Relaxed structures from a DFT study of these cases:
- the reaction O-H* + HfCl4 → O-HfCl3* + HCl at a full inhibitor layer of acetic acid (bound by AcOH + OH* → C2H3O2* + H2O; 0.7 per nm²) on methylated amorphous SiO2 (a model of SiOCH), with 2.8 Si-CH3 and 1.4 OH per nm²
- the reaction [C2H3O2]* + HfCl4 → Cl* + [C2H3O2]HfCl3 at a full inhibitor layer of acetic acid (bound by AcOH + OH* → C2H3O2* + H2O; 0.7 per nm²) on methylated amorphous SiO2 (a model of SiOCH), with 2.8 Si-CH3 and 1.4 OH per nm²
- HfCl4 adsorbed on a full inhibitor layer of acetic acid (bound by AcOH + OH* → C2H3O2* + H2O; 0.7 per nm²) on methylated amorphous SiO2 (a model of SiOCH), with 2.8 Si-CH3 and 1.4 OH per nm²

They can include metastable forms and reference structures, such as a clean host or a free molecule. Learned potentials proposed many of the starting structures, and made any amorphous part.

A slab (C6Cl4H22HfO57Si29), relaxed in r2SCAN+rVV10 with the first 34 atoms held:
119
Lattice="12.0481 0 0 -0.1842 12.0409 0 0 0 27.5" pbc="T T F"
H 6.495 8.504 6
H 1.397 2.37 6.221
H 5.891 4.253 6.189
H 11.44 11.547 6.235
O 0.269 11.591 6.618
O 0.771 2.226 6.933
O 8.161 3.645 7.092
H 10.633 4.226 7.212
Si 6.606 3.958 7.436
Si 6.571 8.685 7.449
Si 0.771 0.764 7.654
O 7.192 10.182 7.743
H 2.94 4.14 7.884
Si 9.444 3.98 8.027
O 5.941 2.668 8.148
O 7.549 7.546 8.092
O 5.076 8.57 8.086
O 2.237 0.405 8.21
O 6.488 5.182 8.481
O 9.145 0.083 8.704
O 11.695 0.874 8.784
O 9.067 5.368 8.81
O 3.884 10.753 8.875
O 9.703 2.679 8.951
Si 7.654 6.183 8.968
Si 7.948 10.878 9
Si 3.326 0.06 9.347
Si 10.2 1.178 9.301
Si 4.285 9.267 9.312
O 8.806 9.659 9.647
O 2.968 8.441 9.835
O 6.863 11.426 10.101
O 5.329 9.28 10.562
O 2.308 11.819 10.685
Si 3.013 4.305 9.328
O 3.019 5.899 9.47
O 4.475 1.161 9.66
Si 5.364 2.514 9.671
O 4.376 3.741 9.99
O 1.784 3.622 10.136
O 7.312 6.464 10.518
Si 2.851 7.026 10.585
O 6.529 2.62 10.819
O 10.328 1.093 10.905
Si 9.204 9.48 11.21
O 1.41 6.802 11.296
O 11.724 3.274 11.548
O 10.685 10.034 11.459
O 4.138 7.036 11.586
Si 1.3 3.33 11.656
O 9.022 7.97 11.723
Si 7.095 11.467 11.715
Si 10.463 2.35 11.915
O 9.034 3.161 11.861
Si 4.969 8.405 11.922
Si 7.576 2.411 12.044
Si 7.676 7.092 11.957
Si 2.012 0.306 12.129
O 7.941 0.845 12.072
O 8.189 10.359 12.097
O 1.971 1.936 12.162
O 0.315 11.849 12.339
O 6.413 7.973 12.515
O 1.689 4.583 12.634
O 5.869 11.262 12.745
Si 1.16 6.126 12.76
Si 11.451 10.602 12.755
O 3.975 9.25 12.872
O 8 5.968 13.043
O 2.743 11.618 13.245
O 0.279 9.358 13.272
O 10.745 1.821 13.412
O 11.7 6.135 13.364
O 7.096 2.754 13.554
H 9.213 3.91 13.742
O 1.933 7.177 13.749
O 10.404 11.228 13.867
Si 3.352 10.29 13.957
Si 1.139 8.484 14.344
Si 10.287 0.683 14.44
Si 5.961 11.244 14.414
O 9.177 4.289 14.63
Si 8.497 5.779 14.589
H 7.054 9.106 14.704
H 8.271 10.371 14.747
O 6.24 0.722 14.929
O 8.789 1.005 14.89
Si 7.372 1.873 14.936
Si 11.298 6.492 14.945
O 2.25 9.521 14.878
O 4.527 10.72 14.949
O 9.706 6.823 14.955
C 7.261 10.116 15.058
Cl 2.161 2.221 15.255
O 0.042 7.887 15.373
H 6.235 5.439 15.465
C 7.098 6.046 15.744
H 6.793 7.094 15.711
O 11.285 0.876 15.761
H 11.476 4.189 15.78
H 0.893 5.132 16.109
C 11.849 5.166 16.085
H 10.945 10.154 16.132
H 7.206 10.112 16.15
C 7.232 2.77 16.522
H 6.315 3.359 16.569
C 11.762 0.067 16.682
H 8.086 3.408 16.732
H 7.363 5.813 16.777
C 10.853 10.842 16.976
H 11.511 5.359 17.105
H 9.789 11.048 17.106
O 0.728 0.385 17.296
H 7.158 2.01 17.305
Hf 2.189 2.052 17.59
Cl 3.583 3.925 17.881
H 11.267 10.375 17.864
Cl 3.631 0.43 18.427
Cl 0.435 2.866 18.924

A slab (C6Cl4H22HfO57Si29), relaxed in r2SCAN+rVV10 with the first 34 atoms held:
119
Lattice="12.0481 0 0 -0.1842 12.0409 0 0 0 27.5" pbc="T T F"
H 6.495 8.504 6
H 1.397 2.37 6.221
H 5.891 4.253 6.189
H 11.44 11.547 6.235
O 0.269 11.591 6.618
O 0.771 2.226 6.933
O 8.161 3.645 7.092
H 10.633 4.226 7.212
Si 6.606 3.958 7.436
Si 6.571 8.685 7.449
Si 0.771 0.764 7.654
O 7.192 10.182 7.743
H 2.94 4.14 7.884
Si 9.444 3.98 8.027
O 5.941 2.668 8.148
O 7.549 7.546 8.092
O 5.076 8.57 8.086
O 2.237 0.405 8.21
O 6.488 5.182 8.481
O 9.145 0.083 8.704
O 11.695 0.874 8.784
O 9.067 5.368 8.81
O 3.884 10.753 8.875
O 9.703 2.679 8.951
Si 7.654 6.183 8.968
Si 7.948 10.878 9
Si 3.326 0.06 9.347
Si 10.2 1.178 9.301
Si 4.285 9.267 9.312
O 8.806 9.659 9.647
O 2.968 8.441 9.835
O 6.863 11.426 10.101
O 5.329 9.28 10.562
O 2.308 11.819 10.685
Si 3.014 4.305 9.328
O 3.022 5.899 9.469
O 4.475 1.161 9.66
Si 5.364 2.513 9.67
O 4.377 3.741 9.991
O 1.786 3.622 10.137
O 7.313 6.463 10.519
Si 2.853 7.026 10.584
O 6.53 2.619 10.819
O 10.329 1.093 10.905
Si 9.203 9.48 11.21
O 1.411 6.8 11.295
O 11.726 3.273 11.55
O 10.685 10.033 11.459
O 4.138 7.036 11.587
Si 1.301 3.329 11.657
O 9.023 7.97 11.723
Si 7.095 11.467 11.715
Si 10.464 2.349 11.915
O 9.035 3.161 11.859
Si 4.969 8.406 11.922
Si 7.577 2.411 12.042
Si 7.676 7.092 11.957
Si 2.012 0.306 12.129
O 7.943 0.845 12.072
O 8.188 10.358 12.097
O 1.973 1.936 12.163
O 0.315 11.849 12.339
O 6.413 7.974 12.515
O 1.69 4.582 12.636
O 5.868 11.266 12.745
Si 1.161 6.125 12.758
Si 11.451 10.601 12.755
O 3.977 9.25 12.875
O 7.999 5.97 13.046
O 2.742 11.617 13.244
O 0.282 9.357 13.269
O 10.743 1.821 13.413
O 11.701 6.138 13.361
O 7.099 2.754 13.552
H 9.206 3.911 13.742
O 1.935 7.176 13.746
O 10.404 11.225 13.867
Si 3.353 10.29 13.958
Si 1.142 8.483 14.34
Si 10.286 0.68 14.439
Si 5.959 11.248 14.413
O 9.177 4.291 14.629
Si 8.498 5.782 14.591
H 7.041 9.106 14.712
H 8.266 10.363 14.741
O 6.239 0.726 14.929
O 8.788 1.002 14.891
Si 7.373 1.874 14.936
Si 11.301 6.492 14.942
O 2.251 9.52 14.878
O 9.709 6.824 14.957
O 4.526 10.724 14.95
C 7.257 10.118 15.058
Cl 2.166 2.195 15.266
O 0.046 7.887 15.371
H 6.234 5.456 15.474
H 6.809 7.105 15.72
O 11.281 0.87 15.762
H 11.467 4.19 15.776
C 7.104 6.054 15.75
H 0.895 5.119 16.097
C 11.85 5.163 16.079
H 7.205 10.122 16.151
H 11.131 10.072 16.181
C 7.231 2.777 16.517
H 6.316 3.368 16.557
C 11.751 0.046 16.674
H 8.086 3.413 16.727
H 7.372 5.818 16.781
C 10.853 10.809 16.94
H 9.772 10.943 16.879
H 11.52 5.361 17.101
O 0.712 0.354 17.3
H 7.151 2.023 17.304
Hf 2.2 1.996 17.599
Cl 3.642 3.829 17.915
H 11.144 10.422 17.912
Cl 3.601 0.328 18.422
Cl 0.455 2.849 18.922

A slab (C6H22O57Si29), relaxed in r2SCAN+rVV10 with the first 34 atoms held:
114
Lattice="12.0481 0 0 -0.1842 12.0409 0 0 0 25" pbc="T T F"
H 6.495 8.504 6
H 1.397 2.37 6.221
H 5.891 4.253 6.189
H 11.44 11.547 6.235
O 0.269 11.591 6.618
O 0.771 2.226 6.933
O 8.161 3.645 7.092
H 10.633 4.226 7.212
Si 6.606 3.958 7.436
Si 6.571 8.685 7.449
Si 0.771 0.764 7.654
O 7.192 10.182 7.744
H 2.94 4.14 7.884
Si 9.444 3.98 8.027
O 5.941 2.668 8.148
O 7.549 7.546 8.092
O 5.076 8.57 8.086
O 2.237 0.405 8.21
O 6.488 5.182 8.481
O 9.145 0.083 8.704
O 11.695 0.874 8.784
O 9.067 5.368 8.81
O 3.884 10.753 8.875
O 9.703 2.679 8.951
Si 7.654 6.183 8.968
Si 7.948 10.878 9.001
Si 3.326 0.06 9.347
Si 10.2 1.178 9.301
Si 4.285 9.267 9.312
O 8.806 9.659 9.647
O 2.968 8.441 9.835
O 6.863 11.426 10.101
O 5.329 9.28 10.562
O 2.308 11.819 10.685
Si 3.014 4.296 9.331
O 3.007 5.891 9.466
O 4.475 1.163 9.66
Si 5.365 2.514 9.667
O 4.384 3.746 9.99
O 1.804 3.594 10.154
O 7.305 6.458 10.516
Si 2.849 7.023 10.578
O 6.54 2.629 10.802
O 10.323 1.09 10.906
Si 9.199 9.48 11.215
O 1.408 6.79 11.29
O 11.731 3.262 11.549
O 10.674 10.022 11.497
O 4.138 7.028 11.576
Si 1.306 3.308 11.672
O 9.017 7.966 11.717
Si 7.088 11.466 11.714
Si 10.471 2.336 11.927
O 9.042 3.154 11.881
Si 7.675 7.088 11.95
Si 4.97 8.397 11.919
Si 7.576 2.412 12.031
Si 2.003 0.284 12.138
O 7.931 0.847 12.062
O 8.171 10.351 12.098
O 1.966 1.921 12.22
O 0.308 11.82 12.295
O 6.411 7.959 12.516
O 1.69 4.57 12.647
O 5.859 11.271 12.743
Si 1.158 6.117 12.752
Si 11.444 10.605 12.792
O 3.989 9.23 12.887
O 8.009 5.96 13.032
O 2.757 11.586 13.224
O 0.269 9.352 13.307
O 10.766 1.819 13.424
O 11.696 6.118 13.355
O 7.057 2.763 13.529
H 9.199 3.885 13.738
O 1.927 7.162 13.745
O 10.402 11.24 13.894
Si 3.35 10.271 13.962
Si 1.137 8.471 14.358
Si 5.949 11.251 14.409
Si 10.278 0.692 14.465
O 9.159 4.269 14.625
Si 8.5 5.767 14.574
H 7.056 9.127 14.685
H 8.268 10.397 14.739
O 8.745 1.006 14.811
O 6.2 0.735 14.929
Si 7.35 1.87 14.897
Si 11.305 6.469 14.935
O 2.272 9.48 14.891
O 9.714 6.793 14.967
C 7.26 10.135 15.049
O 4.523 10.712 14.957
O 1.035 0.333 15.205
H 6.226 5.466 15.423
O 0.065 7.836 15.393
H 11.4 4.153 15.75
C 7.093 6.057 15.718
H 6.809 7.111 15.673
O 11.039 0.91 15.925
H 0.88 5.018 16.027
C 0.317 0.706 16.098
C 11.839 5.104 16.051
H 7.214 10.121 16.141
C 7.232 2.774 16.488
H 6.34 3.4 16.526
H 8.106 3.384 16.693
H 7.343 5.825 16.754
H 11.546 5.314 17.082
H 7.136 2.018 17.271
C 0.756 1.009 17.493
H 1.804 0.755 17.614
H 0.602 2.072 17.691
H 0.14 0.459 18.204

A slab (C6H22O57Si29), relaxed in r2SCAN+rVV10 with the first 34 atoms held:
114
Lattice="12.0481 0 0 -0.1842 12.0409 0 0 0 25" pbc="T T F"
H 6.495 8.504 6
H 1.397 2.37 6.221
H 5.891 4.253 6.189
H 11.44 11.547 6.235
O 0.269 11.591 6.618
O 0.771 2.226 6.933
O 8.161 3.645 7.092
H 10.633 4.226 7.212
Si 6.606 3.958 7.436
Si 6.571 8.685 7.449
Si 0.771 0.764 7.654
O 7.192 10.182 7.744
H 2.94 4.14 7.884
Si 9.444 3.98 8.027
O 5.941 2.668 8.148
O 7.549 7.546 8.092
O 5.076 8.57 8.086
O 2.237 0.405 8.21
O 6.488 5.182 8.481
O 9.145 0.083 8.704
O 11.695 0.874 8.784
O 9.067 5.368 8.81
O 3.884 10.753 8.875
O 9.703 2.679 8.951
Si 7.654 6.183 8.968
Si 7.948 10.878 9.001
Si 3.326 0.06 9.347
Si 10.2 1.178 9.301
Si 4.285 9.267 9.312
O 8.806 9.659 9.647
O 2.968 8.441 9.835
O 6.863 11.426 10.101
O 5.329 9.28 10.562
O 2.308 11.819 10.685
Si 3.016 4.299 9.331
O 3.008 5.893 9.473
O 4.473 1.164 9.661
Si 5.367 2.514 9.67
O 4.385 3.747 9.989
O 1.803 3.596 10.149
O 7.307 6.462 10.517
Si 2.847 7.025 10.583
O 6.534 2.621 10.815
O 10.327 1.089 10.903
Si 9.202 9.478 11.211
O 1.405 6.798 11.296
O 11.727 3.268 11.539
O 10.682 10.026 11.471
O 4.134 7.034 11.585
Si 1.3 3.319 11.666
O 9.018 7.966 11.719
Si 7.095 11.466 11.714
Si 10.467 2.342 11.918
O 9.038 3.159 11.864
Si 4.966 8.403 11.919
Si 7.58 2.408 12.039
Si 7.673 7.09 11.954
Si 2.007 0.297 12.132
O 7.943 0.844 12.063
O 8.179 10.351 12.097
O 1.964 1.93 12.211
O 0.314 11.833 12.329
O 6.408 7.966 12.515
O 1.688 4.578 12.64
O 5.865 11.27 12.742
Si 1.156 6.123 12.758
Si 11.442 10.599 12.772
O 3.974 9.252 12.868
O 7.999 5.966 13.04
O 0.277 9.351 13.282
O 2.736 11.618 13.259
O 10.758 1.82 13.408
O 11.697 6.128 13.363
O 7.087 2.746 13.546
H 9.214 3.9 13.738
O 1.931 7.17 13.748
O 10.407 11.232 13.876
Si 3.35 10.283 13.959
Si 1.135 8.478 14.349
Si 5.963 11.24 14.409
Si 10.321 0.694 14.469
O 9.166 4.28 14.625
Si 8.5 5.774 14.582
H 7.06 9.101 14.648
H 8.272 10.37 14.744
O 6.242 0.715 14.938
O 8.79 0.994 14.857
Si 7.387 1.858 14.92
Si 11.301 6.48 14.945
O 2.258 9.505 14.88
O 4.529 10.715 14.948
O 9.709 6.81 14.959
C 7.26 10.101 15.036
H 6.228 5.47 15.442
O 0.05 7.866 15.381
C 7.101 6.053 15.737
H 6.821 7.108 15.713
O 11.287 0.93 15.765
H 11.436 4.17 15.787
H 0.884 5.072 16.076
C 11.841 5.138 16.076
H 7.196 10.062 16.127
H 10.765 10.327 16.388
C 7.255 2.764 16.505
H 6.352 3.374 16.543
H 8.119 3.388 16.712
H 7.357 5.802 16.767
H 9.393 11.274 16.947
C 11.438 0.289 16.966
H 11.531 5.35 17.101
C 10.452 11.072 17.124
H 7.169 2.011 17.292
O 0.126 0.747 17.788
H 10.591 10.676 18.125

A slab (C6Cl4H22HfO57Si29), relaxed in r2SCAN+rVV10 with the first 34 atoms held:
119
Lattice="12.0481 0 0 -0.1842 12.0409 0 0 0 27.5" pbc="T T F"
H 6.495 8.504 6
H 1.397 2.37 6.221
H 5.891 4.253 6.189
H 11.44 11.547 6.235
O 0.269 11.591 6.618
O 0.771 2.226 6.933
O 8.161 3.645 7.092
H 10.633 4.226 7.212
Si 6.606 3.958 7.436
Si 6.571 8.685 7.449
Si 0.771 0.764 7.654
O 7.192 10.182 7.743
H 2.94 4.14 7.884
Si 9.444 3.98 8.027
O 5.941 2.668 8.148
O 7.549 7.546 8.092
O 5.076 8.57 8.086
O 2.237 0.405 8.21
O 6.488 5.182 8.481
O 9.145 0.083 8.704
O 11.695 0.874 8.784
O 9.067 5.368 8.81
O 3.884 10.753 8.875
O 9.703 2.679 8.951
Si 7.654 6.183 8.968
Si 7.948 10.878 9
Si 3.326 0.06 9.347
Si 10.2 1.178 9.301
Si 4.285 9.267 9.312
O 8.806 9.659 9.647
O 2.968 8.441 9.835
O 6.863 11.426 10.101
O 5.329 9.28 10.562
O 2.308 11.819 10.685
Si 3.025 4.286 9.322
O 3.04 5.883 9.451
O 4.476 1.161 9.659
Si 5.365 2.513 9.661
O 4.388 3.743 9.992
O 1.815 3.552 10.114
O 7.322 6.372 10.547
Si 2.861 7.015 10.555
O 6.55 2.644 10.766
O 10.349 1.1 10.905
O 1.398 6.766 11.218
Si 9.182 9.484 11.211
O 11.76 3.278 11.538
O 10.657 9.995 11.535
Si 1.332 3.281 11.639
O 4.125 7.04 11.583
O 9.005 7.951 11.637
O 9.066 3.2 11.721
Si 7.086 11.501 11.728
Si 10.47 2.385 11.893
Si 4.98 8.394 11.93
O 7.93 0.891 12.039
Si 7.625 2.474 11.961
Si 7.699 7.051 11.956
Si 1.966 0.256 12.128
O 8.151 10.355 12.099
O 1.951 1.89 12.212
O 0.275 11.784 12.29
O 6.421 7.919 12.506
O 1.785 4.551 12.575
Si 1.194 6.071 12.668
Si 11.396 10.605 12.835
O 5.885 11.322 12.805
O 4.055 9.227 12.953
O 8.138 6.073 13.174
O 2.68 11.513 13.203
O 11.736 5.974 13.281
O 10.711 1.887 13.41
O 7.152 2.908 13.447
O 0.145 9.334 13.446
O 1.912 7.155 13.657
O 10.346 11.292 13.89
H 10.088 8.404 14.018
Si 3.307 10.247 13.982
H 8.45 9.031 14.062
Si 10.216 0.751 14.436
Si 1.086 8.384 14.372
Si 5.832 11.451 14.469
Si 8.63 6.626 14.639
C 9.147 8.374 14.566
O 6.075 0.986 14.85
O 8.668 1.038 14.752
Si 7.336 2 14.803
Si 11.56 6.061 14.926
O 2.232 9.407 14.882
Cl 4.43 4.701 14.984
O 4.402 10.877 14.965
O 0.963 0.467 15.177
O 9.959 5.834 15.207
H 8.09 10.691 15.234
O 0.071 7.566 15.368
H 6.839 9.444 15.418
H 0.061 3.758 15.478
C 7.049 10.511 15.465
H 1.501 4.783 15.581
H 9.341 8.76 15.568
O 7.428 6.327 15.702
C 0.432 4.736 15.799
O 10.953 0.973 15.907
C 0.238 0.795 16.083
H 8.024 3.92 16.185
C 7.409 3.029 16.315
Hf 5.692 6.011 16.426
H 6.865 10.826 16.498
H 6.399 3.31 16.618
Cl 4.618 8.045 16.558
H 0.3 4.819 16.88
H 7.834 2.46 17.144
H 9.743 5.44 17.087
C 0.661 1.045 17.492
H 1.741 0.972 17.575
H 0.313 2.027 17.814
H 0.185 0.31 18.144
Cl 9.736 5.263 18.371
Cl 5.732 5.215 18.606

A slab (C6Cl3H21HfO57Si29), relaxed in r2SCAN+rVV10 with the first 34 atoms held:
117
Lattice="12.0481 0 0 -0.1842 12.0409 0 0 0 27.5" pbc="T T F"
H 6.495 8.504 6
H 1.397 2.37 6.221
H 5.891 4.253 6.189
H 11.44 11.547 6.235
O 0.269 11.591 6.618
O 0.771 2.226 6.933
O 8.161 3.645 7.092
H 10.633 4.226 7.212
Si 6.606 3.958 7.436
Si 6.571 8.685 7.449
Si 0.771 0.764 7.654
O 7.192 10.182 7.743
H 2.94 4.14 7.884
Si 9.444 3.98 8.027
O 5.941 2.668 8.148
O 7.549 7.546 8.092
O 5.076 8.57 8.086
O 2.237 0.405 8.21
O 6.488 5.182 8.481
O 9.145 0.083 8.704
O 11.695 0.874 8.784
O 9.067 5.368 8.81
O 3.884 10.753 8.875
O 9.703 2.679 8.951
Si 7.654 6.183 8.968
Si 7.948 10.878 9
Si 3.326 0.06 9.347
Si 10.2 1.178 9.301
Si 4.285 9.267 9.312
O 8.806 9.659 9.647
O 2.968 8.441 9.835
O 6.863 11.426 10.101
O 5.329 9.28 10.562
O 2.308 11.819 10.685
Si 3.026 4.285 9.322
O 3.04 5.882 9.452
O 4.476 1.161 9.659
Si 5.366 2.513 9.662
O 4.39 3.744 9.993
O 1.818 3.548 10.115
O 7.317 6.373 10.545
Si 2.862 7.015 10.556
O 6.551 2.643 10.769
O 10.351 1.1 10.905
O 1.402 6.764 11.224
Si 9.179 9.48 11.212
O 11.764 3.278 11.541
O 10.656 9.989 11.535
Si 1.336 3.279 11.64
O 4.126 7.041 11.584
O 9.003 7.948 11.635
O 9.069 3.199 11.723
Si 7.086 11.501 11.729
Si 10.473 2.384 11.893
Si 4.981 8.395 11.93
O 7.935 0.889 12.039
Si 7.629 2.473 11.962
Si 7.695 7.049 11.955
Si 1.964 0.252 12.128
O 8.149 10.353 12.099
O 1.95 1.886 12.215
O 0.275 11.777 12.287
O 6.421 7.921 12.506
O 1.795 4.546 12.576
Si 1.201 6.066 12.674
Si 11.399 10.595 12.833
O 5.886 11.331 12.809
O 4.059 9.227 12.957
O 8.127 6.066 13.167
O 2.678 11.508 13.202
O 11.746 5.964 13.284
O 10.715 1.881 13.409
O 0.149 9.325 13.442
O 7.157 2.902 13.452
O 1.92 7.149 13.663
O 10.351 11.283 13.891
H 10.077 8.4 14.018
Si 3.305 10.244 13.984
H 8.436 9.022 14.06
Si 10.223 0.742 14.433
Si 1.086 8.375 14.373
Si 5.83 11.454 14.473
Si 8.63 6.613 14.634
C 9.135 8.367 14.564
O 8.677 1.028 14.754
Si 7.35 1.997 14.807
O 6.086 0.987 14.866
Si 11.541 6.053 14.927
O 2.231 9.403 14.883
O 4.396 10.884 14.967
Cl 4.408 4.647 15.053
O 0.971 0.45 15.163
O 9.95 5.824 15.183
H 8.082 10.682 15.241
O 0.067 7.559 15.367
H 6.828 9.436 15.406
H 0.059 3.754 15.476
C 7.039 10.503 15.466
H 1.485 4.791 15.635
H 9.325 8.753 15.566
O 7.406 6.324 15.683
C 0.41 4.732 15.814
O 10.966 0.962 15.904
C 0.25 0.773 16.073
H 8.108 3.891 16.199
C 7.452 3.027 16.32
Hf 5.69 6.005 16.431
H 6.85 10.808 16.5
H 6.451 3.35 16.615
Cl 4.599 8.03 16.569
H 0.24 4.807 16.891
H 7.837 2.43 17.149
C 0.683 1.003 17.483
H 1.762 0.909 17.559
H 0.357 1.989 17.814
H 0.196 0.271 18.131
Cl 5.835 5.252 18.63

A slab (C6Cl4H22HfO57Si29), relaxed in r2SCAN+rVV10 with the first 34 atoms held:
119
Lattice="12.0481 0 0 -0.1842 12.0409 0 0 0 27.5" pbc="T T F"
H 6.495 8.504 6
H 1.397 2.37 6.221
H 5.891 4.253 6.189
H 11.44 11.547 6.235
O 0.269 11.591 6.618
O 0.771 2.226 6.933
O 8.161 3.645 7.092
H 10.633 4.226 7.212
Si 6.606 3.958 7.436
Si 6.571 8.685 7.449
Si 0.771 0.764 7.654
O 7.192 10.182 7.743
H 2.94 4.14 7.884
Si 9.444 3.98 8.027
O 5.941 2.668 8.148
O 7.549 7.546 8.092
O 5.076 8.57 8.086
O 2.237 0.405 8.21
O 6.488 5.182 8.481
O 9.145 0.083 8.704
O 11.695 0.874 8.784
O 9.067 5.368 8.81
O 3.884 10.753 8.875
O 9.703 2.679 8.951
Si 7.654 6.183 8.968
Si 7.948 10.878 9
Si 3.326 0.06 9.347
Si 10.2 1.178 9.301
Si 4.285 9.267 9.312
O 8.806 9.659 9.647
O 2.968 8.441 9.835
O 6.863 11.426 10.101
O 5.329 9.28 10.562
O 2.308 11.819 10.685
Si 2.998 4.294 9.334
O 3.015 5.887 9.509
O 4.483 1.154 9.661
Si 5.363 2.514 9.672
O 4.364 3.731 9.994
O 1.764 3.59 10.117
O 7.304 6.455 10.515
Si 2.831 7.036 10.597
O 6.525 2.637 10.827
O 10.341 1.099 10.901
Si 9.201 9.471 11.213
O 1.38 6.835 11.292
O 10.681 10.009 11.482
O 11.725 3.263 11.59
O 4.1 7.075 11.627
Si 1.3 3.319 11.654
O 9.023 7.956 11.714
Si 7.117 11.487 11.707
Si 10.468 2.324 11.949
O 9.04 3.162 11.902
Si 4.987 8.411 11.93
O 7.992 0.856 11.993
Si 7.582 2.405 12.04
Si 7.684 7.074 11.95
Si 1.988 0.306 12.12
O 8.162 10.339 12.096
O 1.989 1.932 12.157
O 0.295 11.846 12.31
O 6.425 7.956 12.506
O 1.731 4.602 12.569
Si 1.16 6.121 12.744
Si 11.463 10.587 12.771
O 5.901 11.39 12.782
O 7.987 5.945 13.034
O 4.122 9.309 12.959
O 2.704 11.592 13.234
O 0.343 9.364 13.259
O 10.73 1.772 13.433
O 11.716 6.092 13.373
O 7.041 2.658 13.556
H 9.269 3.932 13.683
O 1.948 7.159 13.735
O 10.425 11.183 13.885
Si 3.338 10.305 13.966
H 4.374 4.178 14.239
Si 1.155 8.465 14.344
Si 5.995 11.246 14.422
Si 10.294 0.629 14.484
O 9.157 4.255 14.588
Si 8.508 5.758 14.574
H 6.895 9.032 14.606
H 8.21 10.2 14.642
O 8.712 0.852 14.732
Si 7.43 1.841 14.944
O 1.736 2.73 14.929
Si 11.306 6.471 14.949
O 9.714 6.805 14.915
O 2.311 9.46 14.878
H 2.987 4.999 14.995
C 7.2 10.004 14.996
O 4.47 10.91 14.982
O 6.23 0.699 15.118
C 2.929 2.849 15.064
C 3.669 4.158 15.074
O 3.747 1.798 15.205
O 0.059 7.86 15.357
H 6.257 5.439 15.492
H 6.852 7.08 15.749
H 11.438 4.174 15.816
C 7.136 6.026 15.76
H 4.241 4.232 16.001
C 11.787 5.156 16.13
H 7.192 9.976 16.085
Cl 11.277 0.864 16.218
H 0.825 5.103 16.224
C 7.482 2.741 16.53
Hf 4.38 0.613 16.668
H 8.424 3.269 16.652
H 6.659 3.443 16.651
H 7.425 5.778 16.782
H 11.382 5.377 17.121
Cl 2.224 11.585 17.244
H 7.396 1.994 17.324
Cl 5.828 11.403 17.905
Cl 4.353 2.399 18.185

A slab (C4ClH19O55Si29), relaxed in r2SCAN+rVV10 with the first 34 atoms held:
108
Lattice="12.0481 0 0 -0.1842 12.0409 0 0 0 27.5" pbc="T T F"
H 6.495 8.504 6
H 1.397 2.37 6.221
H 5.891 4.253 6.189
H 11.44 11.547 6.235
O 0.269 11.591 6.618
O 0.771 2.226 6.933
O 8.161 3.645 7.092
H 10.633 4.226 7.212
Si 6.606 3.958 7.436
Si 6.571 8.685 7.449
Si 0.771 0.764 7.654
O 7.192 10.182 7.743
H 2.94 4.14 7.884
Si 9.444 3.98 8.027
O 5.941 2.668 8.148
O 7.549 7.546 8.092
O 5.076 8.57 8.086
O 2.237 0.405 8.21
O 6.488 5.182 8.481
O 9.145 0.083 8.704
O 11.695 0.874 8.784
O 9.067 5.368 8.81
O 3.884 10.753 8.875
O 9.703 2.679 8.951
Si 7.654 6.183 8.968
Si 7.948 10.878 9
Si 3.326 0.06 9.347
Si 10.2 1.178 9.301
Si 4.285 9.267 9.312
O 8.806 9.659 9.647
O 2.968 8.441 9.835
O 6.863 11.426 10.101
O 5.329 9.28 10.562
O 2.308 11.819 10.685
Si 3.016 4.299 9.331
O 3.011 5.893 9.47
O 4.473 1.164 9.662
Si 5.366 2.514 9.669
O 4.385 3.746 9.99
O 1.804 3.596 10.15
O 7.306 6.463 10.516
Si 2.849 7.024 10.582
O 6.536 2.623 10.811
O 10.328 1.09 10.904
Si 9.204 9.479 11.211
O 1.408 6.794 11.294
O 11.73 3.268 11.544
O 10.684 10.025 11.473
O 4.135 7.033 11.584
Si 1.303 3.318 11.668
O 9.019 7.967 11.719
Si 7.095 11.466 11.715
Si 10.468 2.342 11.92
O 9.04 3.158 11.868
Si 4.968 8.403 11.919
Si 7.579 2.41 12.036
Si 7.673 7.091 11.952
Si 2.009 0.294 12.134
O 7.939 0.846 12.063
O 8.181 10.353 12.096
O 1.964 1.928 12.214
O 0.318 11.829 12.338
O 6.409 7.967 12.516
O 1.693 4.575 12.643
O 5.867 11.266 12.744
Si 1.161 6.122 12.758
Si 11.44 10.597 12.778
O 3.976 9.251 12.868
O 7.999 5.963 13.035
O 0.269 9.348 13.293
O 2.741 11.619 13.26
O 10.761 1.819 13.412
O 11.703 6.12 13.364
O 7.078 2.755 13.54
H 9.208 3.897 13.743
O 1.934 7.173 13.744
O 10.392 11.237 13.867
Si 3.354 10.281 13.96
Si 1.135 8.477 14.355
Si 5.966 11.242 14.411
Si 10.308 0.69 14.469
O 9.162 4.281 14.629
Si 8.5 5.777 14.578
H 7.074 9.113 14.68
H 8.28 10.387 14.744
O 8.781 1.008 14.843
O 6.232 0.723 14.931
Si 7.376 1.866 14.914
Si 11.301 6.478 14.943
O 2.262 9.502 14.881
O 4.532 10.712 14.95
O 9.711 6.812 14.95
C 7.272 10.12 15.047
H 6.23 5.477 15.443
O 0.063 7.849 15.389
H 11.458 4.156 15.739
C 7.102 6.063 15.733
H 6.822 7.118 15.702
Cl 11.456 0.882 16.132
H 0.862 5.093 16.139
C 11.82 5.126 16.075
H 7.223 10.104 16.139
C 7.241 2.772 16.499
H 6.339 3.383 16.532
H 8.105 3.396 16.706
H 7.362 5.821 16.763
H 11.438 5.304 17.083
H 7.154 2.018 17.285
